Relaxed structures: amorphous SiO2/HfO2 with an oxide layer of 75% Ce and 25% Y

Each slab has the added oxide between SiO2 below and HfO2 above. Learned potentials melted, quenched and relaxed it. DFT then relaxed only its middle, for up to 12 steps.

A slab (Ce6Hf24O111Si24Y2), relaxed in r2SCAN:
167
Lattice="10.5 0 0 0 10.5 0 0 0 29" pbc="T T F"
O 3.003 5.303 5.068
O 2.218 7.992 5.102
O 0.328 6.162 5.301
O 0.389 10.054 5.338
O 3.007 0.001 5.631
O 3.948 2.685 5.622
Si 1.937 6.441 5.606
O 8.006 0.011 5.759
O 5.602 4.932 5.848
O 9.13 8.247 5.827
Si 4.059 4.326 5.914
Si 1.809 9.397 5.864
O 8.254 5.712 6.066
Si 9.46 9.825 6.122
Si 9.542 6.713 6.179
Si 3.913 1.186 6.341
O 5.473 0.71 6.497
Si 6.841 5.403 6.846
Si 6.946 0.243 7.003
O 2.064 6.485 7.231
O 3.537 4.511 7.395
O 1.465 8.93 7.426
O 9.767 10.467 7.612
O 6.519 6.773 7.669
O 10.076 6.903 7.706
O 3.166 1.264 7.786
O 7.048 4.171 7.901
O 6.835 9.361 7.873
O 7.665 1.368 7.954
Si 1.074 7.456 8.067
Si 2.682 5.287 8.506
Si 9.141 1.09 8.628
Si 6.793 7.977 8.728
O 10.055 2.446 8.864
O 5.282 2.38 8.997
O 1.35 4.823 9.144
Si 3.79 1.754 9.264
Si 6.541 3.401 9.27
O 3.722 6.121 9.375
O 1.403 7.467 9.576
O 5.548 7.904 9.713
O 8.098 8.102 9.682
O 9.136 0.143 9.947
O 3.865 0.351 10.044
O 7.784 2.706 10.096
O 2.938 2.823 10.206
Si 9.38 3.13 10.235
O 5.955 4.526 10.271
O 9.338 4.722 10.316
Si 4.36 7.135 10.46
Si 8.87 9.214 10.672
Ce 0.195 6.226 10.893
O 3.427 8.349 10.964
O 10.059 8.302 11.218
Si 3.95 9.847 11.294
O 10.133 2.418 11.491
Si 2.772 3.547 11.702
O 4.835 6.284 11.745
O 5.482 9.789 11.744
Si 5.504 4.787 11.812
O 2.003 4.981 11.948
O 8.023 9.744 11.941
O 4.311 3.73 12.228
O 3.069 10.407 12.499
O 1.98 2.539 12.748
Si 0.429 1.919 12.814
O 6.721 4.748 12.829
Si 6.679 9.596 12.783
O 0.607 0.3 13.014
O 10.011 6.075 13.058
O 6.75 8.142 13.517
Si 1.913 9.942 13.527
Y 7.897 6.256 13.766
O 1.884 8.323 13.758
O 6.502 0.117 14.033
Y 1.47 6.053 14.007
O 10.189 2.499 14.102
O 2.403 10.361 15.029
O 3.179 6.409 15.33
Ce 6.515 2.094 15.39
O 4.746 3.634 15.432
O 6.588 6.309 15.495
O 8.813 8.066 15.466
O 8.082 3.421 15.58
O 0.902 4.514 15.631
Ce 2.999 2.535 15.808
Ce 6.723 8.913 15.752
Hf 2.774 8.491 15.888
Hf 10.014 3.068 15.993
O 4.736 8.404 15.98
O 0.858 7.54 16.055
O 7.853 0.539 16.218
O 4.66 1.084 16.166
O 1.075 1.753 16.357
Ce 4.904 5.813 16.579
Si 9.965 8.194 16.552
O 10.156 9.584 17.404
O 2.979 4.273 17.508
O 9.662 4.48 17.711
Ce 1.296 5.661 17.692
O 2.739 9.747 17.662
O 2.939 7.178 17.765
O 9.621 7.165 17.822
O 6.628 7.265 17.836
O 9.708 1.828 17.915
O 6.442 4.615 17.852
O 6.31 9.843 17.928
O 6.352 1.912 17.99
O 2.904 1.756 18.078
Hf 1.128 0.607 18.16
Hf 4.629 0.58 18.22
Hf 7.988 0.637 18.244
Hf 8.018 5.757 18.304
O 1.135 4.286 19.448
Hf 2.891 8.349 19.427
Hf 9.823 3.205 19.483
Hf 2.959 3.287 19.481
Hf 6.268 3.336 19.502
Hf 6.258 8.373 19.462
Hf 9.936 8.416 19.53
O 8.266 9.565 19.489
O 1.067 9.612 19.61
O 4.504 9.619 19.606
O 4.569 4.334 19.73
O 8.111 4.374 19.781
O 1.1 7.053 19.81
O 0.998 1.776 19.858
O 4.649 1.803 19.906
O 8.113 1.838 19.936
O 8.112 7.03 19.935
O 4.625 7.175 19.929
O 2.853 2.955 21.586
O 6.35 2.956 21.582
O 9.851 2.957 21.583
O 2.854 8.203 21.569
O 6.357 8.206 21.568
O 9.86 8.203 21.567
O 2.855 0.428 21.773
O 6.354 0.43 21.777
O 9.857 0.429 21.771
O 2.857 5.673 21.769
O 6.355 5.676 21.761
O 9.855 5.675 21.767
Hf 1.107 6.79 22.049
Hf 4.606 6.792 22.048
Hf 8.106 6.794 22.047
Hf 1.105 1.544 22.065
Hf 4.604 1.545 22.069
Hf 8.106 1.545 22.066
Hf 2.856 4.208 23.167
Hf 6.354 4.212 23.162
Hf 9.853 4.209 23.165
Hf 2.855 9.452 23.157
Hf 6.356 9.454 23.159
Hf 9.857 9.452 23.154
O 1.101 2.91 23.54
O 4.606 2.913 23.543
O 8.103 2.915 23.538
O 1.105 8.155 23.525
O 4.609 8.16 23.52
O 8.108 8.161 23.52
O 1.105 0.097 23.587
O 4.602 0.1 23.592
O 8.108 0.101 23.587
O 1.105 5.353 23.583
O 4.606 5.357 23.583
O 8.102 5.359 23.581

A slab (Ce6Hf24O111Si24Y2), relaxed in r2SCAN:
167
Lattice="10.5 0 0 0 10.5 0 0 0 29" pbc="T T F"
O 5.545 3.432 5.033
O 0.218 3.483 5.028
O 7.656 1.917 5.102
O 2.867 2.865 5.067
O 0.972 0.906 5.165
O 0.403 8.743 5.222
O 8.999 10.304 5.221
O 10.279 6.094 5.339
O 8.203 4.44 5.438
Si 1.363 2.436 5.555
Si 7.058 3.302 5.65
Si 0.024 10.211 5.743
Si 9.795 4.607 5.789
O 2.228 7.192 5.751
Si 4.264 2.882 5.913
Si 7.805 0.562 5.967
Si 0.621 7.326 5.962
O 6.435 10.212 5.963
O 4.045 9.175 6.212
O 4.459 1.349 6.441
Si 5.028 10.358 6.745
Si 3.308 7.849 6.76
O 4.31 6.599 7.05
O 1.403 2.57 7.177
O 6.815 3.069 7.221
O 4.238 3.925 7.17
O 10.083 4.404 7.4
O 0.079 10.281 7.381
O 8.265 0.832 7.512
O 0.199 7.421 7.546
O 2.075 5.135 7.582
Si 3.682 5.298 7.804
Si 1.043 3.939 7.977
O 2.537 8.238 8.149
O 5.268 10.115 8.324
Si 9.358 0.05 8.433
Si 6.616 3.019 8.802
O 8.851 9.045 8.773
Si 9.919 7.809 8.903
O 5.58 1.858 9.163
O 3.743 5.347 9.439
O 10.115 0.956 9.534
O 0.904 3.59 9.526
O 5.875 4.253 9.538
O 9.151 6.546 9.506
Si 2.119 8.8 9.593
O 2.354 10.389 9.567
Si 5.767 0.339 9.686
O 7.98 2.912 9.718
Hf 1.544 1.624 9.846
O 0.587 8.364 9.893
O 7.381 0.403 10.187
O 3.29 2.838 10.16
Si 4.349 4.062 10.261
O 6.383 6.871 10.797
Si 7.788 1.807 10.936
Ce 7.907 5.62 10.937
O 2.908 8.154 10.867
O 5.016 10.224 10.924
O 1.08 1.712 11.772
O 6.481 2.25 11.793
O 9.83 4.674 11.77
O 4.692 4.204 11.851
Y 5.472 8.415 11.882
O 8.97 1.888 12.011
Ce 1.179 4.258 12.117
O 2.203 6.034 12.226
Si 2.428 7.635 12.373
O 9.956 10.036 12.447
Si 10.27 1.081 12.549
O 8.621 6.866 12.744
Si 5.834 3.414 12.76
O 7.019 4.512 13.02
O 3.779 8.09 13.19
O 1.241 8.306 13.245
O 7.127 9.205 13.21
Hf 9.048 8.645 13.549
O 5.263 2.62 14.015
O 0.062 1.508 14.089
O 0.123 4.157 14.273
Ce 8.583 5.279 14.531
O 2.312 2.922 14.552
Ce 6.233 0.206 14.698
Y 2.576 9.254 14.788
O 4.102 0.326 14.925
Si 0.733 2.795 14.91
O 9.188 7.447 15.231
O 8.803 10.051 15.312
O 3.312 7.614 15.831
O 8.27 3.816 15.872
Ce 3.965 2.484 15.981
O 6.937 6.418 16.026
O 6.314 9.173 16.088
O 6.111 1.567 16.337
O 5.536 4.163 16.281
O 0.452 2.33 16.403
O 1.29 9.971 16.538
Hf 7.927 8.245 16.619
Hf 9.998 0.522 16.716
Si 6.014 5.52 16.987
Hf 7.145 2.87 17.362
Si 3.546 7.382 17.353
O 4.803 6.351 17.737
O 3.491 1.152 17.786
O 8.76 1.788 17.851
O 9.086 9.49 17.879
O 3.706 3.667 18.126
O 2.338 6.561 18.065
O 6.907 4.864 18.228
O 3.813 8.785 18.166
O 9.845 5.824 18.346
Hf 2.144 10.157 18.374
O 7.59 7.452 18.494
O 0.65 0.925 18.668
O 6.165 2.292 19.013
O 1.204 8.679 19.318
Hf 4.332 2.129 19.44
Hf 3.462 5.237 19.433
Hf 0.731 6.752 19.416
Hf 8.297 5.728 19.455
Hf 8.401 9.081 19.718
O 6.512 9.514 19.702
Ce 9.898 2.152 19.825
O 1.609 5.104 19.954
Hf 4.724 8.97 20.07
O 3.665 0.192 20.257
O 8.832 3.93 20.344
O 3.962 7.137 20.403
O 8.995 0.332 20.495
O 9.22 7.302 20.461
O 3.894 3.701 20.588
O 5.143 2.039 22.156
O 10.394 2.04 22.158
O 5.145 5.542 22.158
O 10.395 5.541 22.159
O 5.145 9.04 22.158
O 10.395 9.04 22.157
O 2.616 2.038 22.352
O 7.867 2.038 22.351
O 2.616 5.536 22.353
O 7.867 5.537 22.353
O 2.617 9.036 22.353
O 7.866 9.037 22.353
Hf 3.729 0.287 22.64
Hf 8.98 0.287 22.64
Hf 3.73 3.787 22.641
Hf 8.982 3.787 22.641
Hf 3.731 7.287 22.642
Hf 8.981 7.288 22.642
Hf 1.144 2.036 23.741
Hf 6.394 2.036 23.741
Hf 1.144 5.535 23.744
Hf 6.395 5.535 23.743
Hf 1.145 9.034 23.743
Hf 6.394 9.035 23.741
O 5.098 0.291 24.114
O 10.349 0.289 24.115
O 5.099 3.79 24.113
O 10.348 3.789 24.115
O 5.098 7.29 24.117
O 10.348 7.291 24.117
O 2.29 0.285 24.164
O 7.54 0.285 24.164
O 2.29 3.786 24.167
O 7.54 3.785 24.166
O 2.289 7.283 24.166
O 7.539 7.285 24.165

A slab (Ce6Hf24O111Si24Y2), relaxed in r2SCAN:
167
Lattice="10.5 0 0 0 10.5 0 0 0 29" pbc="T T F"
O 1.528 5.65 5.06
O 10.086 7.745 5.16
O 7.409 8.107 5.248
O 4.692 8.739 5.201
O 2.846 0.21 5.309
O 0.362 1.265 5.335
O 2.357 2.89 5.261
O 3.949 4.829 5.685
Si 0.961 7.053 5.742
O 2.122 8.178 5.68
O 8.904 10.155 5.729
Si 1.901 1.433 5.823
Si 2.369 4.428 5.815
Si 8.849 8.543 5.881
Si 3.306 9.261 5.907
O 8.444 2.309 5.961
O 6.804 4.389 5.974
Si 5.981 8.136 6.011
Si 9.491 1.085 6.181
Si 5.364 5.053 6.455
O 5.612 6.641 6.495
Si 8.04 3.655 6.784
O 9.398 4.539 7.036
O 1.598 4.3 7.271
O 0.579 6.617 7.259
O 6.166 9.104 7.319
O 1.927 1.31 7.456
O 8.875 8.168 7.455
O 3.611 9.394 7.507
O 9.86 1.13 7.768
Si 0.256 5.11 7.774
O 5.057 4.369 7.886
O 7.438 3.297 8.261
Si 4.966 9.235 8.398
Si 0.757 1.27 8.573
Si 6.059 3.758 8.994
Si 8.657 8.189 9.05
O 4.656 7.892 9.283
O 0.098 4.982 9.391
O 5.416 10.432 9.361
O 8.171 6.717 9.52
O 1.04 10.459 9.468
O 0.997 2.542 9.551
O 7.718 9.32 9.69
O 5.32 2.572 9.764
O 2.072 8.005 9.815
O 10.093 8.299 9.81
O 6.317 4.956 10.034
Si 0.95 9.1 10.281
Si 0.192 3.652 10.418
Si 6.692 10.366 10.377
Si 3.546 7.754 10.454
O 7.458 1.234 10.619
O 9.248 2.97 10.591
Si 7.162 6.131 10.695
Si 4.644 2.557 11.247
O 3.662 3.838 11.255
O 3.479 6.421 11.338
O 6.391 7.393 11.301
O 3.862 1.133 11.403
Si 8.707 1.754 11.53
O 3.687 8.969 11.52
O 9.699 0.511 11.722
Ce 10.182 6.556 11.662
O 0.633 4.348 11.809
O 8.161 5.505 11.83
O 5.994 10.012 11.835
O 0.935 9.079 11.899
Si 3.941 5.11 12.234
Si 4.393 10.311 12.154
O 5.683 2.654 12.465
O 5.481 5.314 12.668
O 9.029 8.016 12.691
O 8.357 2.409 12.962
O 0.987 6.654 13.169
Hf 9.994 9.83 13.329
Ce 7.054 4.013 13.445
Ce 6.801 7.913 13.36
O 3.044 4.91 13.536
O 3.968 10.147 13.675
Ce 2.756 8.295 13.904
O 7.984 9.981 13.862
Hf 1.138 4.832 14.186
O 4.71 7.479 14.302
O 10.492 1.042 14.354
O 9.61 4.562 14.536
O 7.199 6.267 14.602
O 0.849 8.927 14.704
Si 7.461 10.293 15.383
O 6.659 1.163 15.564
O 1.384 3.329 15.568
O 7.173 3.888 15.743
O 1.726 6.016 15.682
O 6.532 8.976 15.665
Ce 9.983 2.314 15.785
O 9.622 7.215 15.998
Hf 8.453 5.663 16.063
O 3.009 8.333 16.17
O 8.851 10.263 16.234
Ce 5.06 7.571 16.518
Hf 0.904 7.749 16.506
Hf 6.287 2.625 16.971
O 4.361 2.886 16.98
Y 2.775 4.292 17.11
O 9.529 4.324 17.232
O 7.356 6.449 17.627
O 0.121 1.306 17.788
O 4.037 6.043 17.819
O 7.734 1.296 18
O 0.941 6.437 18.167
O 0.309 8.919 18.217
Hf 9.18 10.264 18.219
O 5.056 8.471 18.589
O 6.632 3.526 18.756
O 1.463 3.611 18.814
Hf 10.341 4.793 18.9
O 8.031 8.921 19.109
Hf 7.593 7.102 19.481
Hf 0.659 1.911 19.644
Hf 4.079 6.959 19.619
Y 4.164 10.37 19.563
O 2.734 8.603 19.723
Hf 7.598 2.217 19.758
Hf 0.995 7.703 19.756
O 9.465 3.293 19.866
O 9.446 6.324 20.041
O 9.456 0.722 20.117
O 2.31 0.871 20.123
O 5.974 0.874 20.189
O 2.303 6.127 20.234
O 5.886 6.282 20.205
O 0.647 2.135 21.828
O 4.148 2.134 21.829
O 7.65 2.137 21.829
O 0.65 7.384 21.827
O 4.149 7.384 21.824
O 7.648 7.386 21.827
O 0.652 4.858 22.023
O 4.151 4.857 22.024
O 7.65 4.859 22.022
O 0.655 10.109 22.025
O 4.151 10.108 22.025
O 7.65 10.11 22.023
Hf 2.403 0.723 22.314
Hf 5.901 0.723 22.314
Hf 9.402 0.723 22.312
Hf 2.401 5.972 22.311
Hf 5.901 5.973 22.31
Hf 9.401 5.973 22.309
Hf 0.651 3.386 23.412
Hf 4.151 3.387 23.414
Hf 7.651 3.387 23.412
Hf 0.652 8.636 23.411
Hf 4.15 8.635 23.411
Hf 7.65 8.637 23.411
O 2.399 2.095 23.784
O 5.901 2.094 23.784
O 9.401 2.091 23.784
O 2.401 4.536 23.841
O 5.901 4.535 23.838
O 9.401 4.532 23.835
O 2.403 7.344 23.781
O 5.899 7.343 23.781
O 9.399 7.341 23.782
O 2.401 9.785 23.843
O 5.901 9.784 23.84
O 9.401 9.781 23.835

A slab (Ce6Hf24O111Si24Y2), relaxed in r2SCAN:
167
Lattice="10.5 0 0 0 10.5 0 0 0 29" pbc="T T F"
O 2.196 9.582 5.019
O 3.457 1.497 5.159
O 4.907 9.695 5.178
O 2.229 6.995 5.304
O 3.56 4.339 5.402
O 10.252 8.343 5.535
Si 3.481 10.419 5.59
Si 1.383 8.343 5.738
O 7.583 8.795 5.789
Si 3.714 2.834 6.088
Si 2.72 5.62 6.068
O 10.402 2.577 6.299
Si 6.082 9.27 6.254
O 9.355 0.16 6.374
O 1.267 4.969 6.389
Si 9.071 9.065 6.445
O 5.261 2.635 6.609
O 6.335 0.138 7.069
Si 0.986 3.529 7.063
O 5.471 8.047 7.118
Si 9.438 1.567 7.155
O 2.467 2.821 7.185
O 3.37 10.364 7.23
O 7.912 2.169 7.308
O 3.667 6.087 7.314
O 1.453 8.596 7.344
Si 6.341 1.71 7.425
O 9.073 8.654 8.034
Si 4.519 7.212 8.127
Si 2.511 9.425 8.248
O 0.241 3.894 8.436
O 10.253 1.353 8.549
O 9.43 6.233 8.775
O 3.45 8.221 8.838
O 5.926 1.892 8.971
Si 9.761 7.723 9.217
O 5.317 6.482 9.338
O 1.717 10.288 9.348
Si 9.993 4.881 9.501
Si 0.478 0.735 9.829
O 0.834 7.647 9.783
O 2.921 5.859 10.037
Si 5.13 2.436 10.231
O 3.654 1.811 10.34
O 4.959 4.068 10.319
O 8.731 4.406 10.43
Si 4.465 5.638 10.45
O 8.915 8.047 10.546
O 1.095 1.944 10.711
O 0.547 5.246 10.672
Si 1.59 6.494 10.732
O 9.84 10.466 10.67
Si 2.514 1.901 11.503
O 5.938 2.07 11.593
Si 9.283 9.235 11.581
O 4.656 5.973 12.017
Si 8.649 4.591 12.058
O 1.888 6.861 12.262
O 7.854 9.445 12.318
O 2.516 0.569 12.423
O 2.819 3.238 12.424
O 7.124 4.908 12.534
O 9.194 3.157 12.569
O 10.456 8.833 12.606
Ce 5.227 3.81 12.966
O 9.247 5.799 12.996
Ce 7.017 0.66 13.173
O 9.574 0.768 13.476
O 0.98 2.395 13.738
Si 9.85 2.332 13.795
Y 0.309 7.019 13.84
Ce 1.198 10.307 13.93
Y 3.833 6.727 14.014
O 5.117 0.181 14.128
O 6.682 2.629 14.136
Si 2.35 3.223 14.182
O 3.831 2.467 14.442
O 2.466 4.851 14.426
Hf 7.333 6.097 14.412
O 5.447 5.094 14.546
O 2.447 8.35 14.554
O 5.88 7.446 15.056
Si 4.385 1.106 15.21
O 9.302 2.82 15.189
O 0.13 8.846 15.205
O 7.605 0.472 15.275
O 8.651 7.27 15.404
O 3.005 0.442 15.796
O 7.953 4.836 15.771
O 1.907 2.991 15.904
Hf 7.499 2.773 16.008
O 0.734 6.376 15.962
O 0.323 0.595 16.077
Ce 8.891 9.767 16.271
O 5.381 1.679 16.384
O 3.414 6.477 16.392
Hf 2.054 4.885 16.65
Ce 1.851 8.209 16.653
Hf 9.246 6.128 17.085
Hf 1.716 1.362 17.214
Ce 5.495 7.414 17.27
O 8.396 1.619 17.428
O 0.039 4.526 17.354
O 7.124 9.074 17.591
O 3.778 8.775 17.71
O 6.668 3.598 17.799
O 3.557 3.756 17.831
O 7.253 6.322 17.785
O 10.139 7.996 17.802
Hf 5.091 2.245 18.344
O 1.414 10.049 18.265
O 0.292 2.206 18.498
O 3.412 1.065 18.62
O 1.851 5.638 18.705
Si 9.242 1.755 18.776
O 5.142 5.945 19.148
O 8.995 5.438 19.184
O 9.186 0.2 19.266
O 6.181 0.903 19.263
Hf 0.19 4.244 19.34
Hf 6.941 4.902 19.284
Hf 3.421 9.705 19.423
Hf 0 9.081 19.479
Hf 7.079 9.691 19.499
Hf 3.486 4.779 19.561
O 8.849 2.929 19.856
O 5.29 8.768 19.886
O 5.245 3.476 19.991
O 1.886 8.442 20.032
O 1.914 3.458 20.099
O 8.688 8.395 20.054
O 0.066 4.491 21.637
O 3.565 4.49 21.638
O 7.067 4.492 21.637
O 0.065 9.74 21.619
O 3.562 9.739 21.619
O 7.064 9.739 21.621
O 0.067 1.968 21.828
O 3.57 1.966 21.827
O 7.069 1.968 21.829
O 0.066 7.213 21.82
O 3.567 7.214 21.822
O 7.066 7.213 21.821
Hf 1.819 3.082 22.123
Hf 5.318 3.082 22.124
Hf 8.817 3.084 22.123
Hf 1.816 8.331 22.104
Hf 5.317 8.33 22.103
Hf 8.817 8.329 22.104
Hf 0.068 0.493 23.207
Hf 3.568 0.492 23.207
Hf 7.068 0.493 23.208
Hf 0.066 5.749 23.217
Hf 7.066 5.75 23.218
Hf 3.566 5.75 23.218
O 1.818 1.643 23.643
O 5.32 1.643 23.646
O 8.818 1.642 23.645
O 1.815 4.458 23.592
O 5.316 4.458 23.592
O 8.815 4.458 23.593
O 1.815 6.899 23.637
O 5.316 6.9 23.639
O 8.816 6.899 23.639
O 1.818 9.705 23.572
O 5.315 9.704 23.57
O 8.819 9.703 23.572

A slab (Ce6Hf24O111Si24Y2), relaxed in r2SCAN:
167
Lattice="10.5 0 0 0 10.5 0 0 0 30" pbc="T T F"
O 2.8 1.732 5.476
O 3.78 4.45 5.569
O 2.109 9.531 5.709
O 5.702 6.305 5.824
O 2.849 6.98 5.901
Si 4.111 5.93 6.22
Si 3.501 2.99 6.259
O 8.087 7.658 6.295
Si 2.239 0.499 6.407
O 0.204 7.961 6.607
Si 1.842 8.138 6.55
O 4.866 2.257 6.749
O 8.111 5.045 6.697
Si 7.133 6.383 6.697
O 0.777 1.049 6.834
O 9.102 10.183 6.812
O 8.94 2.442 7.122
Si 9.228 8.556 7.064
Si 9.775 1.052 7.421
O 2.535 3.349 7.523
O 3.264 0.193 7.688
Si 8.142 3.76 7.722
O 4.159 5.885 7.844
O 6.579 3.515 8
O 2.259 8.384 8.119
Si 5.511 2.351 8.223
O 6.653 6.576 8.239
O 4.837 8.443 8.253
Si 3.508 9.333 8.582
Si 5.133 6.892 8.687
O 8.918 8.432 8.655
O 6.283 1.079 8.869
O 9.939 0.973 9.041
Si 2.794 3.078 9.092
O 8.663 4.085 9.233
O 4.367 2.756 9.292
Si 9.288 9.852 9.648
O 2.05 1.863 9.845
O 2.39 4.451 9.87
O 3.595 9.581 10.145
O 5.001 6.661 10.297
Si 6.762 0.942 10.406
O 7.899 10.305 10.396
Si 8.046 3.854 10.711
O 10.287 9.222 10.71
O 7.269 2.403 10.929
O 6.93 4.976 10.982
O 1.135 6.952 11.181
O 5.449 0.614 11.341
Si 2.133 1.967 11.469
Si 4.059 10.21 11.538
Si 5.923 6.094 11.559
O 9.192 3.95 11.821
Ce 2.499 5.472 11.762
Si 0.083 8.028 11.821
O 2.813 0.618 12.014
O 0.666 2.284 11.978
O 3.122 3.132 12.043
O 9.244 7.144 12.207
O 6.68 7.279 12.366
O 4.857 5.364 12.539
O 4.315 9.144 12.699
Si 10.185 3.209 12.855
O 0.654 8.775 13.089
Ce 4.993 2.754 13.281
Si 8.056 7.132 13.326
O 0.552 4.406 13.614
O 2.701 6.508 13.622
O 9.493 2.21 13.869
O 4.534 0.824 14.145
O 7.663 5.732 14.132
Si 4.345 9.722 14.28
O 8.369 8.228 14.452
O 4.011 3.857 14.629
Ce 4.386 6.754 14.744
O 6.603 2.621 14.819
O 5.57 8.87 14.911
O 3.075 9.034 14.998
Y 0.916 8.676 15.135
Si 0.449 4.79 15.258
O 0.586 6.343 15.62
O 8.024 0.415 15.654
Hf 9.614 1.788 15.794
O 9.56 4.046 15.752
O 0.577 0.44 15.928
Si 6.844 1.531 16.016
O 1.552 3.92 16.082
Ce 7.466 4.839 16.106
Y 7.283 8.657 16.259
O 3.416 6.04 16.498
O 5.91 6.814 16.54
Hf 3.482 3.75 16.587
O 5.609 0.865 16.744
O 5.414 4.313 16.856
O 7.827 2.392 17.029
O 8.416 6.74 17.078
O 1.258 8.355 17.347
O 3.363 1.976 17.513
O 10.135 2.066 17.811
Ce 1.458 0.843 18.026
Ce 1.661 6.539 17.957
Hf 5.111 5.971 18.263
O 7.194 9.908 18.397
O 3.353 4.664 18.495
O 7.074 4.802 18.572
O 3.294 10.067 18.569
O 10.086 10.206 18.649
Hf 4.889 0.862 18.663
O 10.261 5.283 18.723
Hf 8.521 1.116 18.84
Hf 8.46 6.258 18.996
O 3.77 7.305 19.015
O 6.615 1.863 19.323
O 6.492 7.215 19.291
O 1.472 2.609 19.672
O 1.376 7.771 19.965
O 4.225 2.032 20.087
Hf 10.469 3.852 20.132
O 8.83 7.845 20.129
Hf 3.161 8.859 20.14
Hf 6.987 8.957 20.137
O 8.839 2.584 20.163
Hf 6.921 3.627 20.225
Hf 3.202 3.661 20.228
Hf 10.418 9.092 20.253
O 5.12 9.857 20.447
O 5.136 4.75 20.522
O 8.521 5.005 20.716
O 1.605 10.245 20.668
O 8.531 10.353 20.683
O 1.598 4.954 20.755
O 3.338 3.802 22.319
O 6.838 3.8 22.321
O 10.338 3.803 22.322
O 3.339 9.05 22.32
O 6.838 9.051 22.32
O 10.337 9.052 22.319
O 3.339 1.077 22.515
O 6.839 1.078 22.517
O 10.338 1.079 22.516
O 3.339 6.328 22.517
O 6.84 6.327 22.517
O 10.34 6.33 22.513
Hf 1.588 5.216 22.805
Hf 5.088 5.216 22.805
Hf 8.589 5.215 22.804
Hf 1.587 10.466 22.802
Hf 5.089 10.465 22.804
Hf 8.587 10.467 22.804
Hf 3.339 2.551 23.903
Hf 6.838 2.553 23.905
Hf 10.339 2.551 23.905
Hf 3.339 7.802 23.904
Hf 6.84 7.8 23.904
Hf 10.339 7.801 23.902
O 1.588 1.405 24.327
O 5.088 1.405 24.328
O 8.589 1.407 24.329
O 1.592 3.846 24.277
O 5.085 3.846 24.277
O 8.585 3.848 24.279
O 1.587 6.655 24.329
O 5.089 6.655 24.329
O 8.591 6.655 24.329
O 1.587 9.096 24.275
O 5.088 9.096 24.277
O 8.587 9.096 24.277
